Relaxed point defects in BiSb3S6 (P21/m)

Each is one defect in a periodic cell, named by the atoms that it adds and removes. Nearby atoms may have rearranged, and its site needn't be the most stable one. Unless it was free, the lattice is the bulk crystal's, which may come from another functional.

One S vacancy (Bi6S35Sb18, charge +2), loosely relaxed in r2SCAN+rVV10:
59
Lattice="-11.3078 0 -0.3765 2.4334 0 -11.3329 0 -11.6029 0" pbc="T T T"
Bi -6.815 -6.736 -11.469
Bi -6.832 -2.924 -11.456
Bi -6.833 -10.627 -11.3
S -4.604 -8.759 -11.082
S -4.627 -4.839 -11.085
S -4.604 -0.918 -11.081
S 1.717 -10.629 -10.076
S 1.687 -6.776 -10.063
S 1.685 -2.881 -10.058
Sb -2.807 -2.836 -9.752
Sb -2.789 -6.82 -9.74
S -1.213 -8.812 -9.192
S -1.215 -0.855 -9.224
S -6.99 -8.702 -9.087
S -6.964 -4.838 -9.088
S -1.191 -4.831 -9.113
S -6.996 -0.969 -9.091
Sb -2.834 -10.634 -9.014
Sb -9.281 -8.725 -8.229
Sb -9.224 -4.869 -8.171
Sb -9.285 -0.996 -8.222
Sb -6.091 -10.639 -6.857
Sb -6.009 -6.775 -6.886
Sb -6.012 -2.901 -6.892
S -8.636 -10.658 -6.532
S -8.59 -6.798 -6.542
S -2.95 -6.748 -6.461
S -8.591 -2.924 -6.547
S -2.942 -2.913 -6.472
S -2.987 -10.632 -6.427
S -5.947 -8.692 -5.22
S -0.298 -8.684 -5.193
S -5.937 -4.831 -5.239
S -0.3 -4.805 -5.185
S -5.949 -0.982 -5.219
S -0.304 -0.933 -5.193
Sb -2.884 -4.828 -4.825
Sb -2.827 -1.064 -4.757
Sb -2.81 -8.592 -4.739
Sb 0.333 -10.61 -3.53
Sb 0.424 -6.702 -3.524
Sb 0.424 -2.902 -3.523
S -1.887 -6.791 -2.692
S -1.884 -2.868 -2.687
S -7.871 -10.64 -2.626
S -1.968 -10.627 -2.604
S -7.682 -6.825 -2.608
S -7.668 -2.859 -2.61
Sb -6.241 -8.777 -2.081
Sb -6.232 -0.908 -2.076
Sb -6.014 -4.833 -1.964
S -10.505 -8.702 -1.692
S -10.548 -4.835 -1.701
S -10.505 -0.98 -1.699
S -4.251 -6.778 -0.654
S -4.278 -2.902 -0.67
Bi -1.697 -8.666 -0.412
Bi -1.694 -1.014 -0.419
Bi -2.187 -4.846 -0.099

One S vacancy (Bi6S35Sb18, charge -2), loosely relaxed in r2SCAN+rVV10:
59
Lattice="-11.3078 0 -0.3765 2.4334 0 -11.3329 0 -11.6029 0" pbc="T T T"
Bi -6.808 -6.802 -11.506
Bi -6.825 -2.936 -11.532
Bi -6.848 -10.667 -11.419
S -4.624 -8.749 -11.015
S -4.608 -4.831 -11.019
S -4.606 -0.982 -10.993
S 1.731 -10.613 -10.034
S 1.81 -6.711 -9.955
S 1.765 -2.92 -10.049
Sb -2.716 -10.678 -9.703
Sb -2.665 -6.798 -9.622
Sb -2.654 -2.938 -9.625
S -1.064 -4.878 -9.089
S -1.103 -0.975 -9.086
S -6.983 -8.689 -9.039
S -1.14 -8.741 -9.038
S -6.836 -4.691 -8.87
S -6.965 -0.928 -8.928
Sb -9.312 -8.715 -8.261
Sb -9.205 -4.79 -8.17
Sb -9.27 -0.956 -7.965
Sb -6.026 -10.579 -7.04
Sb -6.042 -6.82 -6.85
Sb -5.929 -3.018 -6.896
S -3.244 -3.348 -6.712
S -8.637 -6.779 -6.542
S -8.781 -10.606 -6.437
S -3.082 -6.965 -6.355
S -8.621 -2.871 -6.374
Sb -3.193 -11.431 -6.249
S -0.542 -8.806 -5.185
S -6.043 -8.675 -5.199
S -6.03 -4.892 -5.183
S -0.421 -4.835 -5.203
S -5.339 -0.608 -5.189
S -0.289 -1.003 -5.148
Sb -3.072 -4.912 -4.877
Sb -3.182 -8.905 -4.721
Sb 0.379 -10.707 -3.671
Sb 0.252 -6.817 -3.619
Sb 0.325 -2.878 -3.572
S -7.68 -2.901 -2.562
S -7.688 -10.676 -2.543
S -1.81 -10.681 -2.499
S -7.701 -6.78 -2.54
S -1.894 -6.784 -2.535
S -1.894 -2.894 -2.535
Sb -6.09 -8.728 -1.941
Sb -6.069 -4.857 -1.921
Sb -6.065 -0.963 -1.918
S -10.498 -4.888 -1.667
S -10.498 -0.998 -1.662
S -10.48 -8.702 -1.633
S -4.219 -10.644 -0.661
S -4.275 -6.805 -0.598
S -4.216 -2.925 -0.602
Bi -1.825 -8.764 -0.368
Bi -1.876 -1.009 -0.365
Bi -1.879 -4.792 -0.3

One S vacancy (Bi6S35Sb18, charge -1, atomic moments summing to 0.5 μB), loosely relaxed in r2SCAN+rVV10:
59
Lattice="-11.3078 0 -0.3765 2.4334 0 -11.3329 0 -11.6029 0" pbc="T T T"
Bi -6.801 -2.928 -11.56
Bi -6.84 -10.668 -11.461
Bi -6.779 -6.794 -11.549
S -4.619 -8.736 -11.031
S -4.614 -4.833 -11.033
S -4.609 -0.983 -11.017
S 1.739 -10.604 -10.034
S 1.767 -2.918 -10.027
S 1.81 -6.747 -9.945
Sb -2.706 -10.671 -9.66
Sb -2.674 -6.792 -9.618
Sb -2.668 -2.94 -9.61
S -1.074 -4.871 -9.074
S -1.1 -0.974 -9.066
S -6.982 -8.685 -9.029
S -1.144 -8.739 -9.026
S -6.943 -0.939 -8.952
S -6.834 -4.694 -8.863
Sb -9.32 -8.637 -8.325
Sb -9.206 -4.769 -8.153
Sb -9.237 -0.99 -8.044
Sb -6.113 -10.563 -7.061
Sb -6.046 -6.811 -6.873
Sb -5.935 -3.029 -6.88
S -3.255 -3.35 -6.694
S -8.584 -10.679 -6.459
S -8.624 -6.781 -6.543
S -3.046 -6.975 -6.366
S -8.666 -2.88 -6.394
Sb -3.102 -11.579 -6.16
S -0.49 -8.798 -5.155
S -6.004 -8.706 -5.231
S -6.033 -4.909 -5.176
S -0.431 -4.814 -5.189
S -0.391 -0.927 -5.166
S -5.354 -0.62 -5.205
Sb -3.087 -4.943 -4.868
Sb -3.126 -8.914 -4.731
Sb 0.34 -10.692 -3.599
Sb 0.272 -6.788 -3.579
Sb 0.261 -2.864 -3.59
S -7.684 -10.672 -2.562
S -7.691 -6.779 -2.561
S -7.681 -2.899 -2.582
S -1.846 -10.674 -2.478
S -1.895 -6.779 -2.525
S -1.931 -2.892 -2.525
Sb -6.088 -8.731 -1.955
Sb -6.063 -4.846 -1.935
Sb -6.063 -0.965 -1.936
S -10.489 -8.702 -1.659
S -10.513 -4.877 -1.679
S -10.513 -0.993 -1.65
S -4.24 -10.646 -0.613
S -4.263 -6.787 -0.589
S -4.217 -2.926 -0.583
Bi -1.842 -8.748 -0.358
Bi -1.936 -4.786 -0.295
Bi -1.892 -1 -0.312

One Bi vacancy (Bi5S36Sb18, charge -3), relaxed in r2SCAN+rVV10:
59
Lattice="-11.3078 0 -0.3765 2.4334 0 -11.3329 0 -11.6029 0" pbc="T T T"
Bi -6.852 -6.87 -11.479
Bi -6.848 -2.768 -11.49
S -4.545 -8.659 -11.068
S -4.685 -4.83 -11.103
S -4.559 -0.996 -11.085
S 1.741 -10.626 -10.101
S 1.708 -6.807 -10.011
S 1.715 -2.843 -10.02
Sb -2.811 -10.627 -9.744
Sb -2.798 -6.809 -9.736
Sb -2.772 -2.847 -9.725
S -1.194 -8.709 -9.14
S -7.008 -4.832 -9.076
S -1.148 -4.822 -9.099
S -1.178 -0.943 -9.139
S -6.958 -8.691 -9.019
S -6.956 -0.978 -9.019
Sb -9.24 -8.702 -8.234
Sb -9.262 -4.85 -8.158
Sb -9.24 -0.994 -8.234
Sb -6.057 -10.636 -6.95
Sb -6.036 -6.775 -6.918
Sb -6.038 -2.903 -6.934
S -8.585 -10.658 -6.539
S -2.936 -10.639 -6.492
S -8.603 -6.767 -6.514
S -2.962 -6.839 -6.479
S -8.605 -2.932 -6.517
S -2.956 -2.823 -6.492
S -5.963 -8.693 -5.268
S -5.952 -0.979 -5.281
S -5.969 -4.832 -5.238
S -0.287 -4.812 -5.207
S -0.266 -8.716 -5.101
S -0.265 -0.913 -5.104
Sb -2.817 -8.703 -4.823
Sb -2.723 -4.828 -4.787
Sb -2.824 -0.964 -4.826
Sb 0.441 -10.625 -3.362
Sb 0.383 -2.849 -3.361
Sb 0.391 -6.796 -3.337
S -7.596 -10.625 -2.692
S -1.972 -6.709 -2.703
S -1.965 -2.954 -2.698
S -1.865 -10.634 -2.561
S -7.747 -6.801 -2.604
S -7.753 -2.864 -2.611
Sb -6.108 -8.739 -2.034
Sb -6.189 -4.835 -2.041
Sb -6.114 -0.927 -2.04
S -10.631 -8.608 -1.768
S -10.639 -1.053 -1.768
S -10.569 -4.842 -1.622
S -4.274 -10.63 -0.667
S -4.218 -6.699 -0.628
S -4.214 -2.946 -0.628
Bi -1.925 -8.739 -0.231
Bi -1.936 -0.924 -0.227
Bi -2.14 -4.826 -0.137

One Sb vacancy (Bi6S36Sb17, charge -3), relaxed in r2SCAN+rVV10:
59
Lattice="-11.3078 0 -0.3765 2.4334 0 -11.3329 0 -11.6029 0" pbc="T T T"
Bi -6.919 -10.641 -11.345
Bi -7.004 -6.829 -11.323
Bi -7.006 -2.863 -11.326
S -4.653 -8.723 -11.093
S -4.614 -4.828 -11.061
S -4.643 -0.947 -11.083
S 1.634 -10.625 -10.06
S 1.632 -6.731 -10.047
S 1.628 -2.926 -10.05
Sb -2.77 -10.626 -9.728
Sb -2.76 -6.748 -9.738
Sb -2.765 -2.901 -9.746
S -7.013 -0.924 -9.155
S -7.003 -8.752 -9.147
S -1.16 -8.687 -9.141
S -6.983 -4.837 -9.121
S -1.175 -4.832 -9.141
S -1.165 -0.965 -9.142
Sb -9.217 -8.819 -8.086
Sb -9.19 -4.858 -8.149
Sb -9.222 -0.895 -8.089
Sb -5.857 -6.836 -6.831
Sb -5.853 -2.837 -6.816
S -8.568 -10.663 -6.519
S -2.941 -10.641 -6.51
S -8.481 -6.833 -6.513
S -2.854 -6.769 -6.49
S -8.485 -2.884 -6.517
S -2.865 -2.899 -6.482
S -5.85 -4.838 -5.287
S -0.264 -8.658 -5.187
S -5.714 -8.555 -5.154
S -0.246 -4.811 -5.158
S -0.273 -0.974 -5.185
S -5.725 -1.123 -5.131
Sb -3.062 -8.732 -4.885
Sb -3.059 -0.932 -4.869
Sb -2.771 -4.834 -4.787
Sb 0.351 -10.617 -3.651
Sb 0.385 -6.809 -3.457
Sb 0.388 -2.824 -3.468
S -1.919 -6.759 -2.653
S -1.914 -2.911 -2.654
S -7.781 -10.641 -2.636
S -1.892 -10.635 -2.633
S -7.769 -6.759 -2.592
S -7.772 -2.911 -2.585
Sb -6.201 -8.701 -2.071
Sb -6.202 -0.982 -2.072
Sb -6.179 -4.841 -2.014
S -10.6 -8.68 -1.651
S -10.582 -4.849 -1.66
S -10.598 -1.007 -1.645
S -4.239 -10.629 -0.653
S -4.279 -6.78 -0.676
S -4.271 -2.882 -0.676
Bi -2.03 -8.712 -0.266
Bi -1.929 -4.832 -0.325
Bi -2.022 -0.952 -0.27

One interstitial S atom (Bi6S37Sb18, charge -2), relaxed in r2SCAN+rVV10:
61
Lattice="-11.3078 0 -0.3765 2.4334 0 -11.3329 0 -11.6029 0" pbc="T T T"
Bi -6.885 -10.628 -11.468
Bi -6.882 -2.925 -11.473
Bi -6.824 -6.768 -11.429
S -4.604 -8.708 -11.034
S -4.614 -4.845 -11.034
S -4.525 -0.969 -11.007
S 1.731 -10.641 -10.036
S 1.755 -6.766 -10.046
S 1.736 -2.872 -10.031
Sb -2.672 -10.636 -9.729
Sb -2.637 -6.765 -9.674
Sb -2.682 -2.881 -9.719
S -1.061 -0.97 -9.195
S -6.948 -8.724 -9.068
S -1.046 -8.671 -9.126
S -1.047 -4.86 -9.115
S -6.941 -4.831 -9.074
S -7.037 -0.965 -8.903
Sb -9.219 -8.739 -8.196
Sb -9.205 -4.835 -8.184
Sb -9.332 -1.002 -8.034
S -4.068 -0.971 -7.795
Sb -5.988 -10.73 -6.999
Sb -5.92 -2.847 -6.962
Sb -5.963 -6.79 -6.714
S -8.653 -10.648 -6.472
S -3.04 -10.148 -6.458
S -8.586 -6.792 -6.523
S -8.648 -2.946 -6.468
S -3.082 -3.378 -6.424
S -3.009 -6.764 -6.266
Sb -3.144 -0.94 -5.442
S -0.332 -0.943 -5.342
S -6.056 -0.978 -5.204
S -5.978 -8.672 -5.111
S -0.386 -8.625 -5.092
S -5.968 -4.894 -5.105
S -0.409 -4.859 -5.105
Sb -3.031 -8.613 -4.591
Sb -3.069 -4.93 -4.565
Sb 0.308 -10.652 -3.62
Sb 0.283 -2.841 -3.647
Sb 0.437 -6.735 -3.506
S -7.711 -10.662 -2.56
S -1.905 -10.69 -2.644
S -7.718 -2.884 -2.555
S -1.92 -2.838 -2.644
S -7.74 -6.775 -2.541
S -1.747 -6.763 -2.46
Sb -6.143 -8.715 -1.992
Sb -6.145 -4.839 -1.984
Sb -6.083 -0.976 -1.963
S -10.499 -8.748 -1.659
S -10.516 -0.973 -1.661
S -10.501 -4.818 -1.631
S -4.194 -10.623 -0.687
S -4.203 -2.919 -0.684
S -4.219 -6.764 -0.638
Bi -1.929 -0.962 -0.333
Bi -1.921 -8.711 -0.248
Bi -1.942 -4.812 -0.224

One interstitial S atom (Bi6S37Sb18, charge -1, atomic moments summing to 0.7 μB), relaxed in r2SCAN+rVV10:
61
Lattice="-11.3078 0 -0.3765 2.4334 0 -11.3329 0 -11.6029 0" pbc="T T T"
Bi -6.881 -10.627 -11.477
Bi -6.874 -2.922 -11.481
Bi -6.826 -6.763 -11.425
S -4.599 -8.701 -11.03
S -4.604 -4.83 -11.022
S -4.529 -0.968 -11.01
S 1.74 -10.636 -10.034
S 1.761 -6.768 -10.038
S 1.743 -2.876 -10.029
Sb -2.667 -10.621 -9.75
Sb -2.634 -6.765 -9.686
Sb -2.679 -2.857 -9.719
S -1.062 -0.959 -9.205
S -1.046 -8.669 -9.128
S -1.065 -4.845 -9.113
S -6.931 -8.733 -9.028
S -6.927 -4.839 -9.043
S -7.041 -0.971 -8.891
Sb -9.224 -8.736 -8.2
Sb -9.205 -4.845 -8.182
Sb -9.346 -1.009 -8.039
S -4.078 -0.98 -7.809
Sb -6.015 -10.751 -7
Sb -5.951 -2.862 -6.946
Sb -5.996 -6.794 -6.678
S -8.643 -10.652 -6.483
S -3.016 -10.165 -6.474
S -8.603 -6.798 -6.507
S -8.658 -2.956 -6.466
S -3.074 -3.372 -6.439
S -3.008 -6.76 -6.268
Sb -3.149 -0.94 -5.448
S -0.34 -0.948 -5.329
S -6.057 -0.985 -5.195
S -5.981 -8.707 -5.115
S -0.368 -8.617 -5.101
S -5.972 -4.888 -5.081
S -0.407 -4.851 -5.111
Sb -2.985 -8.626 -4.606
Sb -3.047 -4.916 -4.57
Sb 0.318 -10.654 -3.62
Sb 0.278 -2.839 -3.645
Sb 0.437 -6.732 -3.505
S -7.712 -10.656 -2.561
S -1.894 -10.687 -2.644
S -7.718 -2.889 -2.559
S -1.923 -2.84 -2.626
S -7.742 -6.77 -2.539
S -1.762 -6.764 -2.481
Sb -6.151 -8.707 -1.991
Sb -6.153 -4.834 -1.98
Sb -6.088 -0.972 -1.967
S -10.496 -8.74 -1.656
S -10.515 -0.97 -1.66
S -10.504 -4.824 -1.623
S -4.192 -10.613 -0.71
S -4.222 -6.761 -0.654
S -4.226 -2.926 -0.695
Bi -1.915 -8.712 -0.255
Bi -1.921 -0.963 -0.338
Bi -1.935 -4.811 -0.226

One interstitial Bi atom (Bi7S36Sb18, charge +5), loosely relaxed in r2SCAN+rVV10:
61
Lattice="-11.3078 0 -0.3765 2.4334 0 -11.3329 0 -11.6029 0" pbc="T T T"
S -4.729 -0.896 -11.43
Bi -6.997 -6.728 -11.336
Bi -7.177 -10.627 -11.176
S -4.627 -4.755 -11.237
S -4.468 -8.925 -11.026
S -1.7 -2.803 -10.991
Sb -2.639 -10.283 -10.189
S 1.569 -10.65 -10.051
S 1.805 -6.825 -10.074
S 1.641 -2.906 -10.028
Sb -3.849 -2.523 -9.838
Sb -2.731 -6.648 -9.704
S -6.992 -8.728 -9.1
S -6.884 -0.965 -9.098
S -1.316 -8.675 -9.046
S -6.782 -4.876 -9.044
S -0.741 -5.464 -8.768
S -2.802 -0.479 -8.65
Bi -0.652 -2.917 -8.604
Sb -9.041 -4.954 -8.163
Sb -9.261 -8.75 -8.145
Sb -9.095 -0.964 -8.102
Sb -5.854 -10.606 -6.871
Sb -5.882 -6.788 -6.881
Sb -6.004 -2.951 -6.945
S -8.487 -10.65 -6.504
S -8.515 -6.847 -6.511
S -8.529 -2.922 -6.491
S -2.947 -2.878 -6.527
S -2.999 -6.791 -6.434
S -2.969 -10.443 -6.301
S -5.878 -4.846 -5.266
S -5.819 -0.984 -5.28
S -0.307 -0.924 -5.258
S -5.899 -8.708 -5.174
S -0.358 -8.594 -5.193
S -0.31 -4.783 -5.239
Sb -2.911 -4.834 -4.871
Sb -2.883 -0.888 -4.831
Sb -2.97 -8.603 -4.645
Sb 0.508 -10.529 -3.702
Sb 0.473 -6.702 -3.621
Sb 0.271 -2.857 -3.6
S -7.657 -10.726 -2.752
S -7.82 -2.998 -2.84
S -1.744 -10.621 -2.69
S -7.593 -6.892 -2.575
S -1.781 -6.694 -2.602
S -2.002 -2.929 -2.591
Sb -6.199 -1.114 -2.444
Sb -6.062 -8.854 -2.188
Sb -5.985 -5.035 -2.078
S -10.476 -0.915 -1.797
S -10.431 -8.707 -1.726
S -10.553 -4.898 -1.694
S -4.058 -10.804 -0.885
S -4.267 -6.698 -0.673
Bi -1.692 -8.743 -0.553
Bi -1.684 -1.018 -0.594
Bi -9.194 -2.91 -0.515
Bi -1.855 -4.964 -0.326

One interstitial Bi atom (Bi7S36Sb18, charge +3), relaxed in r2SCAN+rVV10:
61
Lattice="-11.3078 0 -0.3765 2.4334 0 -11.3329 0 -11.6029 0" pbc="T T T"
Bi -6.972 -10.648 -11.42
Bi -6.991 -2.887 -11.422
S -4.662 -8.734 -11.184
S -4.66 -4.818 -11.17
S -4.578 -0.971 -10.952
S 1.671 -10.632 -10.087
S 1.658 -2.892 -10.084
S 1.81 -6.75 -10.011
Sb -2.722 -6.77 -9.655
Sb -2.723 -10.621 -9.615
Sb -2.739 -2.894 -9.615
S -6.965 -8.75 -9.081
S -1.114 -8.652 -9.128
S -1.126 -4.882 -9.125
S -6.971 -4.768 -9.061
S -7.048 -0.964 -9.131
S -1.168 -0.962 -9.102
Sb -9.319 -8.574 -8.406
Sb -9.321 -4.952 -8.366
Sb -9.35 -0.955 -8.306
Sb -6.095 -10.542 -7.063
Sb -6.087 -2.993 -7.092
Sb -6.045 -6.761 -6.979
S -8.617 -10.666 -6.586
S -8.644 -6.778 -6.641
S -8.6 -2.888 -6.592
S -3.025 -10.643 -6.481
S -3.014 -6.768 -6.503
S -2.984 -2.902 -6.48
S -5.985 -8.682 -5.327
S -5.977 -4.836 -5.338
S -5.892 -0.964 -5.285
S -0.405 -8.674 -5.218
S -0.387 -4.852 -5.178
S -0.314 -0.935 -5.171
Sb -3.013 -8.7 -4.862
Sb -2.999 -4.836 -4.86
Sb -2.791 -0.969 -4.828
Bi -8.324 -0.992 -4.45
Sb 0.307 -6.795 -3.565
Sb 0.259 -10.519 -3.538
Sb 0.274 -3.063 -3.443
S -7.663 -6.775 -2.706
S -1.978 -10.615 -2.604
S -1.942 -6.78 -2.604
S -1.988 -2.926 -2.596
S -7.634 -10.724 -2.547
S -7.614 -2.829 -2.548
Sb -6.022 -8.672 -2.047
Sb -6.005 -4.902 -2.021
Sb -5.899 -0.964 -1.775
S -10.576 -8.729 -1.702
S -10.593 -4.815 -1.714
S -10.577 -0.975 -1.704
S -4.319 -6.774 -0.673
S -4.264 -10.575 -0.594
S -4.269 -2.953 -0.588
Bi -1.982 -8.694 -0.367
Bi -9.042 -6.788 -0.351
Bi -2.038 -4.827 -0.318
Bi -1.957 -0.961 -0.34

One interstitial Bi atom (Bi7S36Sb18, charge +4, atomic moments summing to 0.7 μB), relaxed in r2SCAN+rVV10:
61
Lattice="-11.3078 0 -0.3765 2.4334 0 -11.3329 0 -11.6029 0" pbc="T T T"
Bi -6.909 -6.734 -11.452
S -4.637 -4.742 -11.261
S -4.671 -0.869 -11.342
Bi -7.152 -10.574 -11.244
S -4.591 -8.702 -11.185
S -1.655 -2.884 -11
Sb -2.859 -10.35 -10.054
S 1.865 -6.832 -10.071
S 1.67 -2.897 -10.068
S 1.594 -10.653 -10.05
Sb -3.746 -2.504 -9.757
Sb -2.731 -6.691 -9.725
S -6.965 -8.727 -9.114
S -1.316 -8.692 -9.126
S -6.767 -4.855 -9.069
S -6.892 -0.963 -9.104
S -0.729 -5.504 -8.813
Bi -0.593 -2.941 -8.567
S -2.412 -0.697 -8.557
Sb -9.242 -8.747 -8.184
Sb -9.029 -4.965 -8.22
Sb -9.094 -0.965 -8.102
Sb -6.02 -2.944 -6.959
Sb -5.882 -10.624 -6.892
Sb -5.882 -6.794 -6.923
S -8.498 -10.651 -6.507
S -8.51 -6.839 -6.549
S -2.919 -2.957 -6.484
S -8.532 -2.928 -6.498
S -2.961 -10.475 -6.352
S -2.99 -6.792 -6.448
S -5.881 -4.856 -5.288
S -5.818 -0.985 -5.271
S -5.905 -8.706 -5.228
S -0.356 -8.624 -5.19
S -0.328 -4.811 -5.207
S -0.301 -0.935 -5.24
Sb -2.937 -4.871 -4.831
Sb -2.871 -0.912 -4.847
Sb -2.968 -8.625 -4.692
Sb 0.469 -10.546 -3.643
Sb 0.436 -6.731 -3.597
Sb 0.266 -2.882 -3.571
S -7.801 -2.908 -2.803
S -7.638 -10.702 -2.741
S -1.802 -10.627 -2.672
S -7.602 -6.8 -2.693
S -1.8 -6.735 -2.575
S -2.014 -2.928 -2.584
Sb -6.153 -1.032 -2.388
Sb -6.049 -8.773 -2.164
Sb -6.04 -4.933 -2.129
S -10.505 -0.922 -1.781
S -10.497 -8.71 -1.713
S -10.555 -4.859 -1.707
S -4.132 -10.721 -0.77
S -4.275 -6.678 -0.697
Bi -1.737 -1.006 -0.592
Bi -1.857 -8.764 -0.45
Bi -9.198 -2.911 -0.454
Bi -1.888 -5.003 -0.273

One interstitial Sb atom (Bi6S36Sb19, charge +5), loosely relaxed in r2SCAN+rVV10:
61
Lattice="-11.3078 0 -0.3765 2.4334 0 -11.3329 0 -11.6029 0" pbc="T T T"
Bi -6.867 -10.627 -11.359
Bi 0.139 -8.762 -11.388
Bi -6.875 -2.914 -11.346
S -4.647 -0.964 -11.174
S -4.586 -8.662 -11.133
Bi -7.088 -6.772 -11.096
S -4.559 -4.854 -11.125
S 1.722 -10.636 -10.039
S 1.618 -6.764 -10.049
Sb -3.039 -3.066 -9.965
S 1.719 -2.899 -10.025
Sb -3.056 -10.449 -9.929
Sb -2.787 -6.754 -9.678
S -1.205 -0.905 -9.341
S -6.965 -0.962 -9.162
S -6.997 -8.682 -9.144
S -1.247 -8.727 -9.095
S -6.994 -4.861 -9.134
S -1.239 -4.791 -9.111
Sb -9.262 -0.985 -8.323
Sb -9.277 -8.687 -8.143
Sb -9.275 -4.901 -8.132
Sb -1.821 -0.964 -7.107
Sb -6.08 -10.671 -6.846
Sb -5.891 -6.775 -6.823
Sb -6.08 -2.88 -6.849
S -8.62 -10.632 -6.578
S -8.613 -2.947 -6.578
S -8.496 -6.804 -6.521
S -3.093 -2.847 -6.487
S -3.114 -10.701 -6.446
S -2.797 -6.78 -6.433
S -5.828 -8.718 -5.226
S -5.835 -4.825 -5.23
S -0.087 -4.804 -5.158
S -6.065 -0.971 -5.223
S -0.343 -0.959 -5.222
S -0.103 -8.704 -5.147
Sb -2.594 -8.573 -4.709
Sb -2.566 -4.969 -4.714
Sb -2.731 -0.981 -4.063
Sb 0.581 -6.761 -3.396
Sb 0.607 -10.428 -3.339
Sb 0.637 -3.097 -3.332
S -1.912 -6.757 -2.844
S -1.782 -2.88 -2.654
S -1.809 -10.682 -2.647
S -7.773 -10.594 -2.646
S -7.769 -6.759 -2.626
S -7.761 -2.935 -2.643
Sb -6.182 -8.668 -2.18
Sb -6.175 -4.866 -2.185
Sb -6.208 -0.961 -2.169
S -10.68 -8.747 -1.807
S -10.663 -4.796 -1.805
S -10.429 -0.984 -1.662
S -4.258 -10.67 -0.68
S -4.228 -2.852 -0.706
S -4.233 -6.766 -0.613
Bi -1.606 -0.982 -0.351
Bi -2.284 -4.8 -0.075

One interstitial Sb atom (Bi6S36Sb19, charge +3), loosely relaxed in r2SCAN+rVV10:
61
Lattice="-11.3078 0 -0.3765 2.4334 0 -11.3329 0 -11.6029 0" pbc="T T T"
Bi -6.926 -10.648 -11.389
Bi 0.156 -8.695 -11.379
Bi -6.954 -6.771 -11.363
Bi -6.895 -2.906 -11.418
S -4.606 -4.9 -11.143
S -4.604 -0.901 -11.15
S -4.513 -8.692 -11.019
S 1.695 -10.655 -10.033
S 1.687 -6.734 -10.027
Sb -3.001 -2.895 -9.991
S 1.743 -2.895 -10.042
Sb -2.894 -10.555 -9.725
Sb -2.892 -6.821 -9.708
S -1.238 -4.695 -9.158
S -1.253 -1.087 -9.15
S -6.955 -8.699 -9.123
S -6.912 -4.858 -9.133
S -6.905 -0.936 -9.141
S -1.227 -8.693 -9.032
Sb -9.175 -0.867 -8.266
Sb -9.17 -4.929 -8.224
Sb -9.197 -8.699 -8.149
Sb -0.657 -2.894 -7.397
Sb -5.9 -10.634 -6.876
Sb -5.894 -6.767 -6.877
Sb -6.072 -2.897 -6.931
S -8.544 -2.912 -6.587
S -8.497 -10.635 -6.54
S -8.491 -6.794 -6.526
S -2.946 -2.899 -6.496
S -2.897 -10.623 -6.405
S -2.892 -6.795 -6.407
S -5.852 -4.817 -5.271
S -5.871 -0.975 -5.267
S -5.869 -8.698 -5.224
S -0.252 -4.796 -5.199
S -0.264 -0.971 -5.19
S -0.255 -8.696 -5.09
Sb -2.869 -8.711 -4.765
Sb -2.758 -4.93 -4.685
Sb -2.769 -0.867 -4.667
Sb 0.467 -2.9 -3.54
Sb 0.432 -10.535 -3.399
Sb 0.447 -6.892 -3.352
S -1.915 -10.72 -2.681
S -1.911 -6.697 -2.672
S -7.746 -10.568 -2.586
S -7.752 -6.829 -2.588
S -7.702 -2.903 -2.63
S -1.801 -2.901 -2.628
Sb -6.15 -8.699 -2.067
Sb -6.14 -4.85 -2.118
Sb -6.134 -0.963 -2.121
S -10.704 -8.709 -1.736
S -10.524 -4.849 -1.655
S -10.518 -0.968 -1.65
S -4.293 -2.895 -0.799
S -4.194 -10.682 -0.544
S -4.19 -6.699 -0.53
Bi -1.856 -4.816 -0.352
Bi -1.849 -0.988 -0.336

S in place of one Bi atom (Bi5S37Sb18, charge +1), loosely relaxed in r2SCAN+rVV10:
60
Lattice="-11.3078 0 -0.3765 2.4334 0 -11.3329 0 -11.6029 0" pbc="T T T"
Bi 0.301 -8.746 -11.321
Bi -6.795 -6.867 -11.304
Bi -6.781 -2.819 -11.295
Bi 0.297 -0.919 -11.309
S -4.654 -4.843 -11.053
S -4.631 -8.767 -11.024
S -4.63 -0.904 -11.038
S 1.733 -6.785 -10.088
S 1.739 -2.858 -10.084
S 1.718 -10.636 -9.922
Sb -2.863 -10.63 -9.68
Sb -2.769 -6.729 -9.692
Sb -2.753 -2.944 -9.685
S -1.15 -4.837 -9.22
S -1.188 -8.677 -9.056
S -7.021 -4.825 -9.112
S -6.918 -8.66 -8.959
S -6.904 -1.004 -8.958
S -1.181 -0.988 -9.049
Sb -9.224 -8.715 -8.195
Sb -9.299 -4.835 -8.152
Sb -9.218 -0.963 -8.209
Sb -6.002 -10.633 -6.892
Sb -6.067 -6.816 -6.901
Sb -6.065 -2.842 -6.923
S -8.6 -10.65 -6.531
S -8.604 -6.709 -6.487
S -2.999 -6.718 -6.491
S -8.599 -2.977 -6.488
S -2.993 -2.945 -6.48
S -3.003 -10.63 -6.408
S -0.371 -8.609 -5.288
S -0.379 -1.01 -5.3
S -5.974 -8.71 -5.215
S -5.878 -4.83 -5.167
S -0.308 -4.82 -5.192
S -5.961 -0.95 -5.222
Sb -3.14 -4.831 -4.867
Sb -2.913 -8.685 -4.76
Sb -2.918 -0.97 -4.754
Sb 0.241 -10.619 -3.744
Sb 0.405 -6.705 -3.615
Sb 0.398 -2.926 -3.639
S -2.006 -10.632 -2.813
S -7.845 -10.658 -2.694
S -1.767 -2.804 -2.554
S -1.768 -6.854 -2.541
S -7.71 -6.78 -2.543
S -7.712 -2.895 -2.546
Sb -6.186 -4.833 -2.049
Sb -6.024 -8.557 -1.86
Sb -6.024 -1.123 -1.87
S -10.43 -8.994 -1.672
S -10.424 -4.843 -1.661
S -10.431 -0.694 -1.678
S -9.25 -10.656 -1.152
S -4.292 -6.832 -0.675
S -4.292 -2.842 -0.671
S -4.254 -10.634 -0.562
Bi -1.668 -4.827 -0.491
